Relaxed structures: Pm-3n Mo3Ge(110) on F-43m BeTe(110)

2 cells of Mo3Ge(110) on 3 of BeTe(110), with [1-10] along [1-1-2]; the film is strained by −0.9% and −0.9% in the plane and +0.8% along its normal. The learned potential PET-MAD placed the film on the substrate, for up to three pairs of terminations. DFT then relaxed up to 6 Å on each side of the interface, with the rest of the substrate held and the rest of the film rigid, and the same atoms of each slab alone.

The interface (30 Be, 16 Ge, 48 Mo and 30 Te atoms), relaxed in r2SCAN+rVV10:
124
Lattice="3.9915 5.6448 0 -7.983 5.6448 0 0 0 46.08" pbc="T T F"
Te 0.005 1.301 6.67
Te -3.986 6.946 6.67
Te 0.005 6.946 6.67
Be -1.99 2.413 7.311
Be -5.982 8.058 7.311
Be -1.99 8.058 7.311
Be 0.002 0.013 8.751
Te -5.985 4.237 8.834
Te -1.993 4.237 8.834
Te 1.998 4.237 8.834
Be -3.989 5.658 8.751
Be 0.002 5.658 8.751
Te 0.002 1.399 10.798
Be -1.994 2.812 10.825
Te -3.989 7.044 10.798
Te 0.002 7.044 10.798
Be -5.985 8.457 10.825
Be -1.994 8.457 10.825
Be 0 0 12.795
Te -5.987 4.234 12.795
Te -1.996 4.234 12.795
Te 1.996 4.234 12.795
Be -3.991 5.645 12.795
Be 0 5.645 12.795
Te 0 1.411 14.791
Be -1.996 2.822 14.791
Be 1.996 2.822 14.791
Te -3.991 7.056 14.791
Te 0 7.056 14.791
Be -1.996 8.467 14.791
Be 0 0 16.786
Te -5.987 4.234 16.786
Te -1.996 4.234 16.786
Te 1.996 4.234 16.786
Be -3.991 5.645 16.786
Be 0 5.645 16.786
Te 0 1.411 18.782
Be -1.996 2.822 18.782
Be 1.996 2.822 18.782
Te -3.991 7.056 18.782
Te 0 7.056 18.782
Be -1.996 8.467 18.782
Te -5.986 4.282 20.744
Te -1.956 4.25 20.704
Be -3.958 5.61 20.711
Te 1.954 4.203 20.84
Be 3.943 5.621 20.814
Be 0.01 5.711 20.821
Be -1.894 8.203 22.341
Be -1.983 2.729 22.559
Te -3.971 7.059 22.659
Be -6.022 8.369 22.806
Te -0.062 1.267 22.922
Te 0.059 7.052 22.86
Te -1.752 4.288 24.413
Be -3.495 5.903 24.673
Te 2.152 3.546 25.244
Be 3.317 5.785 25.218
Te -5.801 4.849 25.473
Be -1.877 6.376 26.108
Mo 0.701 1.451 26.624
Mo -0.207 4.395 26.633
Mo -4.191 7.18 26.605
Mo -3.31 4.151 26.665
Mo 2.199 5.691 27.5
Mo -1.794 8.43 27.547
Mo -3.831 9.869 27.484
Mo 0.173 7.044 27.585
Mo -1.282 2.834 28.201
Mo 1.662 2.83 28.337
Mo -5.263 5.653 28.252
Mo -2.323 5.6 28.364
Ge 0.206 0.703 29.206
Ge -3.812 7.741 29.22
Ge -3.795 3.531 29.264
Ge 0.186 4.923 29.255
Mo 2.695 4.219 30.103
Mo -1.312 7.049 30.115
Mo 1.73 7.079 30.066
Mo -2.302 9.906 30.079
Mo 0.191 2.816 30.973
Mo -1.795 4.229 30.98
Mo -3.797 5.652 30.981
Mo -5.789 7.053 30.965
Mo 0.715 5.651 31.835
Mo 3.693 5.654 31.849
Mo -3.294 8.476 31.832
Mo -0.298 8.474 31.848
Ge -1.793 2.123 32.723
Ge 2.199 3.534 32.724
Ge -5.785 4.946 32.723
Ge -1.792 6.357 32.724
Mo 0.702 1.417 33.602
Mo -3.289 4.24 33.602
Mo -0.296 4.239 33.602
Mo -4.288 7.062 33.602
Mo 2.199 5.652 34.48
Mo 0.203 7.063 34.481
Mo -1.793 8.474 34.48
Mo -3.788 9.886 34.481
Mo -1.289 2.832 35.357
Mo 1.698 2.824 35.356
Mo -2.293 5.646 35.356
Mo -5.28 5.654 35.357
Ge 0.205 0.712 36.215
Ge -3.787 3.534 36.215
Ge 0.207 4.947 36.214
Ge -3.784 7.77 36.214
Mo 2.732 4.288 37.101
Mo 1.667 7.016 37.1
Mo -1.259 7.111 37.101
Mo -2.325 9.838 37.1
Mo 0.207 2.828 37.917
Mo -1.789 4.239 37.918
Mo -3.784 5.65 37.917
Mo -5.78 7.061 37.918
Mo 0.639 5.555 38.842
Mo 3.768 5.747 38.839
Mo -3.352 8.378 38.842
Mo -0.223 8.57 38.839
Ge -1.806 2.097 39.601
Ge 2.219 3.554 39.604
Ge -5.798 4.919 39.601
Ge -1.772 6.376 39.604

The strained slab of Pm-3n Mo3Ge(110) alone (16 Ge and 48 Mo atoms), relaxed in r2SCAN+rVV10:
64
Lattice="3.9915 5.6448 0 -7.983 5.6448 0 0 0 25.92" pbc="T T F"
Mo 0.454 1.353 6.469
Mo -3.483 4.186 6.473
Mo -0.1 4.277 6.476
Mo -4.045 7.094 6.472
Mo 2.191 5.641 7.411
Mo 0.202 7.057 7.401
Mo -1.79 8.471 7.408
Mo -3.789 9.874 7.395
Mo 1.667 2.778 7.957
Mo -1.282 2.854 7.974
Mo -2.303 5.612 7.971
Mo -5.261 5.681 7.963
Ge 0.212 0.719 9.057
Ge -3.778 3.553 9.056
Ge 0.191 4.914 9.058
Ge -3.802 7.74 9.054
Mo 2.671 4.18 9.857
Mo -1.315 7.01 9.863
Mo 1.717 7.096 9.865
Mo -2.27 9.922 9.859
Mo 0.2 2.818 10.76
Mo -1.795 4.23 10.757
Mo -3.789 5.643 10.762
Mo -5.786 7.053 10.755
Mo 3.679 5.627 11.627
Mo 0.713 5.655 11.63
Mo -3.277 8.478 11.627
Mo -0.312 8.451 11.629
Ge -1.795 2.114 12.503
Ge 2.197 3.525 12.505
Ge -5.786 4.936 12.503
Ge -1.794 6.347 12.505
Mo 0.7 1.407 13.383
Mo -3.291 4.23 13.383
Mo -0.298 4.229 13.382
Mo -4.289 7.052 13.382
Mo 2.197 5.642 14.261
Mo 0.202 7.053 14.261
Mo -1.795 8.464 14.261
Mo -3.79 9.876 14.261
Mo -1.291 2.822 15.137
Mo 1.696 2.814 15.137
Mo -5.282 5.645 15.137
Mo -2.295 5.636 15.137
Ge 0.203 0.702 15.996
Ge -3.789 3.524 15.996
Ge 0.205 4.938 15.995
Ge -3.786 7.76 15.995
Mo 2.73 4.278 16.881
Mo 1.665 7.006 16.88
Mo -1.261 7.101 16.881
Mo -2.327 9.828 16.88
Mo 0.205 2.818 17.697
Mo -1.79 4.229 17.698
Mo -3.786 5.641 17.697
Mo -5.782 7.051 17.698
Mo 0.638 5.545 18.622
Mo 3.767 5.738 18.62
Mo -3.354 8.368 18.622
Mo -0.225 8.56 18.62
Ge -1.808 2.087 19.381
Ge 2.218 3.544 19.384
Ge -5.8 4.909 19.381
Ge -1.774 6.366 19.384

The interface (30 Be, 16 Ge, 48 Mo and 30 Te atoms), relaxed in r2SCAN+rVV10:
124
Lattice="3.9915 5.6448 0 -7.983 5.6448 0 0 0 46.08" pbc="T T F"
Te 0.005 1.301 6.524
Te -3.986 6.946 6.524
Te 0.005 6.946 6.524
Be -1.99 2.413 7.165
Be -5.982 8.058 7.165
Be -1.99 8.058 7.165
Be 0.002 0.013 8.605
Be -3.989 5.658 8.605
Be 0.002 5.658 8.605
Te -5.985 4.237 8.688
Te -1.993 4.237 8.688
Te 1.998 4.237 8.688
Te 0.002 1.399 10.652
Be -1.994 2.812 10.678
Te -3.989 7.044 10.652
Te 0.002 7.044 10.652
Be -5.985 8.457 10.678
Be -1.994 8.457 10.678
Be 0 0 12.648
Te -5.987 4.234 12.648
Te -1.996 4.234 12.648
Te 1.996 4.234 12.648
Be -3.991 5.645 12.648
Be 0 5.645 12.648
Te 0 1.411 14.644
Be -1.996 2.822 14.644
Be 1.996 2.822 14.644
Te -3.991 7.056 14.644
Te 0 7.056 14.644
Be -1.996 8.467 14.644
Be 0 0 16.64
Te -5.987 4.234 16.64
Te -1.996 4.234 16.64
Te 1.996 4.234 16.64
Be -3.991 5.645 16.64
Be 0 5.645 16.64
Te 0 1.411 18.636
Be -1.996 2.822 18.636
Be 1.996 2.822 18.636
Te -3.991 7.056 18.636
Te 0 7.056 18.636
Be -1.996 8.467 18.636
Te -2.035 4.227 20.637
Te 1.973 4.218 20.635
Te -5.932 4.278 20.586
Be -4.011 11.217 20.55
Be -0.035 5.642 20.665
Be -3.939 5.699 20.651
Te -0.141 1.427 22.409
Be -5.996 8.287 22.477
Be -2.148 2.795 22.607
Be -1.897 8.58 22.593
Te -3.838 7.163 22.669
Te -0.054 6.919 22.761
Te -5.872 4.875 24.282
Be 0.236 0.771 24.689
Te 1.548 3.064 24.89
Te -2.116 3.915 24.86
Be 0.02 5.433 25.047
Be -3.38 6.6 25.153
Ge 2.289 5.762 25.836
Ge -1.871 8.186 25.92
Mo -0.393 2.321 26.63
Mo -4.252 4.854 26.552
Mo 0.582 7.576 26.591
Mo -3.398 10.341 26.585
Mo 2.175 3.4 27.54
Mo -3.877 7.564 27.544
Mo -1.828 6.157 27.629
Mo 0.182 4.852 27.689
Mo -6.348 6.199 28.245
Mo -2.36 3.388 28.313
Mo -1.334 9.07 28.337
Mo 2.707 6.292 28.358
Ge -3.822 9.758 29.239
Ge 0.165 2.671 29.25
Ge -3.882 5.472 29.253
Ge 0.178 6.968 29.265
Mo -1.346 4.786 30.131
Mo 1.681 4.821 30.133
Mo -5.352 7.616 30.118
Mo -2.356 7.629 30.096
Mo 0.16 0.571 31.001
Mo -1.836 1.986 31.001
Mo -3.843 3.392 31.003
Mo -5.84 4.808 31.002
Mo 0.651 3.39 31.868
Mo -3.34 6.212 31.868
Mo -0.344 6.212 31.868
Mo -4.336 9.034 31.868
Ge -1.843 4.096 32.746
Ge 2.149 5.506 32.747
Ge -5.835 6.918 32.746
Ge -1.843 8.329 32.747
Mo -0.345 1.979 33.625
Mo -4.337 4.801 33.625
Mo 0.653 7.624 33.625
Mo -3.339 10.446 33.625
Mo 2.15 3.401 34.495
Mo 0.162 4.808 34.495
Mo -1.841 6.224 34.495
Mo -3.83 7.63 34.495
Mo -2.339 3.389 35.359
Mo -6.331 6.212 35.359
Mo 2.639 6.2 35.395
Mo -1.353 9.023 35.395
Ge 0.17 2.705 36.205
Ge -3.822 5.527 36.205
Ge 0.157 6.922 36.195
Ge -3.835 9.745 36.195
Mo -1.304 4.857 37.111
Mo -5.296 7.679 37.111
Mo 1.641 4.786 37.262
Mo -2.35 7.609 37.262
Mo 0.19 0.574 37.885
Mo -1.845 2.008 37.882
Mo -3.802 3.396 37.885
Mo -5.836 4.831 37.882
Mo -0.293 6.285 38.729
Mo -4.284 9.107 38.729
Mo 0.52 3.201 38.807
Mo -3.472 6.024 38.807
Ge -1.812 4.136 39.627
Ge -5.804 6.958 39.627

The strained slab of Pm-3n Mo3Ge(110) alone (16 Ge and 48 Mo atoms), relaxed in r2SCAN+rVV10:
64
Lattice="3.9915 5.6448 0 -7.983 5.6448 0 0 0 26.88" pbc="T T F"
Ge 2.187 5.597 6.546
Ge -1.804 8.419 6.546
Mo 0.519 7.47 7.332
Mo -3.472 10.293 7.332
Mo -0.305 2.071 7.392
Mo -4.297 4.893 7.392
Mo 2.155 3.468 8.288
Mo 0.191 4.856 8.29
Mo -1.837 6.291 8.288
Mo -3.8 7.678 8.29
Mo -2.339 3.43 8.864
Mo -6.331 6.252 8.864
Mo 2.699 6.322 9.057
Mo -1.292 9.144 9.057
Ge 0.153 2.72 9.968
Ge -3.838 5.543 9.968
Ge 0.178 6.989 9.958
Ge -3.814 9.811 9.958
Mo -1.366 4.806 10.789
Mo 1.661 4.852 10.836
Mo -5.357 7.628 10.789
Mo -2.331 7.674 10.836
Mo 0.158 0.599 11.695
Mo -1.849 2.018 11.695
Mo -3.834 3.422 11.695
Mo -5.84 4.84 11.695
Mo 0.641 3.412 12.561
Mo -3.351 6.235 12.561
Mo -0.354 6.234 12.562
Mo -4.346 9.057 12.562
Ge -1.853 4.118 13.439
Ge 2.138 5.528 13.441
Ge -5.845 6.94 13.439
Ge -1.853 8.351 13.441
Mo -0.356 2.001 14.319
Mo -4.347 4.823 14.319
Mo 0.642 7.646 14.318
Mo -3.349 10.469 14.318
Mo 2.14 3.424 15.189
Mo 0.151 4.83 15.189
Mo -1.852 6.246 15.189
Mo -3.84 7.652 15.189
Mo -2.35 3.411 16.052
Mo -6.341 6.234 16.052
Mo 2.628 6.223 16.089
Mo -1.363 9.045 16.089
Ge 0.159 2.727 16.899
Ge -3.832 5.549 16.899
Ge 0.146 6.944 16.888
Ge -3.845 9.767 16.888
Mo -1.314 4.879 17.805
Mo -5.306 7.702 17.805
Mo 1.631 4.809 17.955
Mo -2.36 7.631 17.955
Mo 0.179 0.596 18.578
Mo -1.855 2.031 18.576
Mo -3.812 3.419 18.578
Mo -5.847 4.853 18.576
Mo -0.303 6.307 19.423
Mo -4.294 9.13 19.423
Mo 0.51 3.224 19.5
Mo -3.482 6.046 19.5
Ge -1.823 4.158 20.32
Ge -5.814 6.981 20.32

The interface (30 Be, 16 Ge, 48 Mo and 30 Te atoms), relaxed in r2SCAN+rVV10:
124
Lattice="3.9915 5.6448 0 -7.983 5.6448 0 0 0 46.08" pbc="T T F"
Te 0.005 1.301 6.611
Te -3.986 6.946 6.611
Te 0.005 6.946 6.611
Be -1.99 2.413 7.252
Be -5.982 8.058 7.252
Be -1.99 8.058 7.252
Be 0.002 0.013 8.692
Be -3.989 5.658 8.692
Be 0.002 5.658 8.692
Te -5.985 4.237 8.775
Te -1.993 4.237 8.775
Te 1.998 4.237 8.775
Te 0.002 1.399 10.739
Te -3.989 7.044 10.739
Te 0.002 7.044 10.739
Be -1.994 2.812 10.765
Be -5.985 8.457 10.765
Be -1.994 8.457 10.765
Be 0 0 12.736
Te -5.987 4.234 12.736
Te -1.996 4.234 12.736
Te 1.996 4.234 12.736
Be -3.991 5.645 12.736
Be 0 5.645 12.736
Te 0 1.411 14.731
Be -1.996 2.822 14.731
Be 1.996 2.822 14.731
Te -3.991 7.056 14.731
Te 0 7.056 14.731
Be -1.996 8.467 14.731
Be 0 0 16.727
Te -5.987 4.234 16.727
Te -1.996 4.234 16.727
Te 1.996 4.234 16.727
Be -3.991 5.645 16.727
Be 0 5.645 16.727
Te 0 1.411 18.723
Be -1.996 2.822 18.723
Be 1.996 2.822 18.723
Te -3.991 7.056 18.723
Te 0 7.056 18.723
Be -1.996 8.467 18.723
Te -2.018 4.241 20.701
Te 1.989 4.22 20.7
Te -5.976 4.255 20.711
Be -0.009 5.633 20.714
Be 3.973 5.632 20.693
Be -3.979 5.666 20.734
Te -0.068 1.436 22.64
Be -2.081 2.761 22.601
Be -5.969 8.361 22.613
Te -0.038 7.019 22.734
Te -3.918 7.071 22.743
Be -1.96 8.488 22.689
Te -5.983 4.486 24.545
Be 0.027 5.372 24.513
Te 2.023 4.058 24.579
Be 3.897 5.629 24.558
Te -2.015 4.117 24.699
Be -3.962 5.868 24.936
Ge -0.054 0.871 26.658
Ge -4.066 7.655 26.666
Ge 0.071 5.181 26.784
Ge -4.144 3.421 26.861
Mo -1.691 2.816 27.296
Mo 1.638 3.115 27.289
Mo -5.672 5.409 27.272
Mo -2.515 5.668 27.294
Mo 1.988 5.709 28.446
Mo -2.107 8.441 28.437
Mo -4.062 9.889 28.355
Mo -0.054 7.103 28.503
Mo 0.486 1.487 29.102
Mo -0.591 4.215 29.122
Mo -4.596 6.999 29.132
Mo -3.517 4.331 29.207
Ge -6.048 4.974 30.043
Ge -2.018 2.188 30.08
Ge 1.925 3.524 30.05
Ge -2.074 6.348 30.082
Mo 3.464 5.692 30.936
Mo -3.584 8.466 30.942
Mo 0.433 5.645 30.953
Mo -0.557 8.51 30.968
Mo -0.055 2.846 31.819
Mo -2.056 4.26 31.816
Mo -4.061 5.67 31.827
Mo -6.05 7.075 31.817
Mo 2.433 4.254 32.681
Mo -1.558 7.077 32.681
Mo 1.434 7.079 32.681
Mo -2.557 9.901 32.681
Ge -0.062 0.728 33.559
Ge -4.054 3.55 33.559
Ge -0.062 4.961 33.561
Ge -4.053 7.784 33.561
Mo -1.559 2.844 34.439
Mo 1.435 2.844 34.438
Mo -5.55 5.667 34.439
Mo -2.557 5.666 34.438
Mo 1.933 5.667 35.32
Mo -0.063 7.078 35.319
Mo -2.059 8.49 35.32
Mo -4.055 9.901 35.319
Mo 0.424 1.413 36.189
Mo -3.567 4.236 36.189
Mo -0.548 4.275 36.189
Mo -4.539 7.098 36.189
Ge -2.062 2.13 36.985
Ge 1.941 3.561 36.983
Ge -6.053 4.953 36.985
Ge -2.05 6.383 36.983
Mo 3.41 5.639 38.067
Mo 0.459 5.697 38.066
Mo -3.533 8.52 38.066
Mo -0.581 8.461 38.067
Mo -0.058 2.845 38.643
Mo -2.056 4.255 38.636
Mo -4.049 5.668 38.643
Mo -6.048 7.078 38.636
Mo 2.325 4.08 39.509
Mo -1.667 6.903 39.509
Mo 1.571 7.231 39.508
Mo -2.421 10.054 39.508

The strained slab of Pm-3n Mo3Ge(110) alone (16 Ge and 48 Mo atoms), relaxed in r2SCAN+rVV10:
64
Lattice="3.9915 5.6448 0 -7.983 5.6448 0 0 0 25.92" pbc="T T F"
Ge -0.036 0.756 6.564
Ge -4.027 3.579 6.564
Ge -0.091 4.913 6.564
Ge -4.083 7.736 6.564
Mo -1.608 2.768 7.246
Mo 1.48 2.902 7.246
Mo -5.599 5.59 7.246
Mo -2.511 5.725 7.246
Mo 1.932 5.657 8.205
Mo -0.064 7.069 8.205
Mo -2.059 8.48 8.205
Mo -4.055 9.891 8.205
Mo 0.482 1.489 9.033
Mo -0.609 4.181 9.033
Mo -3.51 4.311 9.033
Mo -4.6 7.003 9.033
Ge -2.06 2.127 9.915
Ge 1.934 3.542 9.915
Ge -6.052 4.95 9.915
Ge -2.058 6.364 9.915
Mo 0.429 5.648 10.808
Mo 3.435 5.666 10.808
Mo -3.562 8.47 10.808
Mo -0.556 8.489 10.808
Mo -0.064 2.835 11.675
Mo -2.059 4.246 11.676
Mo -4.055 5.658 11.675
Mo -6.051 7.069 11.676
Mo 2.432 4.245 12.543
Mo -1.56 7.067 12.543
Mo 1.433 7.069 12.543
Mo -2.559 9.892 12.543
Ge -0.064 0.719 13.421
Ge -4.056 3.541 13.421
Ge -0.063 4.952 13.422
Ge -4.055 7.774 13.422
Mo -1.56 2.835 14.3
Mo 1.433 2.834 14.299
Mo -5.552 5.657 14.3
Mo -2.559 5.657 14.299
Mo 1.931 5.658 15.181
Mo -0.065 7.069 15.18
Mo -2.061 8.48 15.181
Mo -4.057 9.891 15.18
Mo 0.422 1.404 16.051
Mo -3.569 4.226 16.051
Mo -0.549 4.266 16.05
Mo -4.541 7.088 16.05
Ge -2.064 2.121 16.846
Ge 1.939 3.551 16.845
Ge -6.055 4.943 16.846
Ge -2.052 6.374 16.845
Mo 3.408 5.629 17.928
Mo 0.457 5.688 17.928
Mo -3.534 8.51 17.928
Mo -0.583 8.452 17.928
Mo -0.059 2.836 18.504
Mo -2.058 4.246 18.497
Mo -4.051 5.658 18.504
Mo -6.049 7.068 18.497
Mo 2.323 4.071 19.37
Mo -1.668 6.893 19.37
Mo 1.569 7.222 19.369
Mo -2.422 10.044 19.369
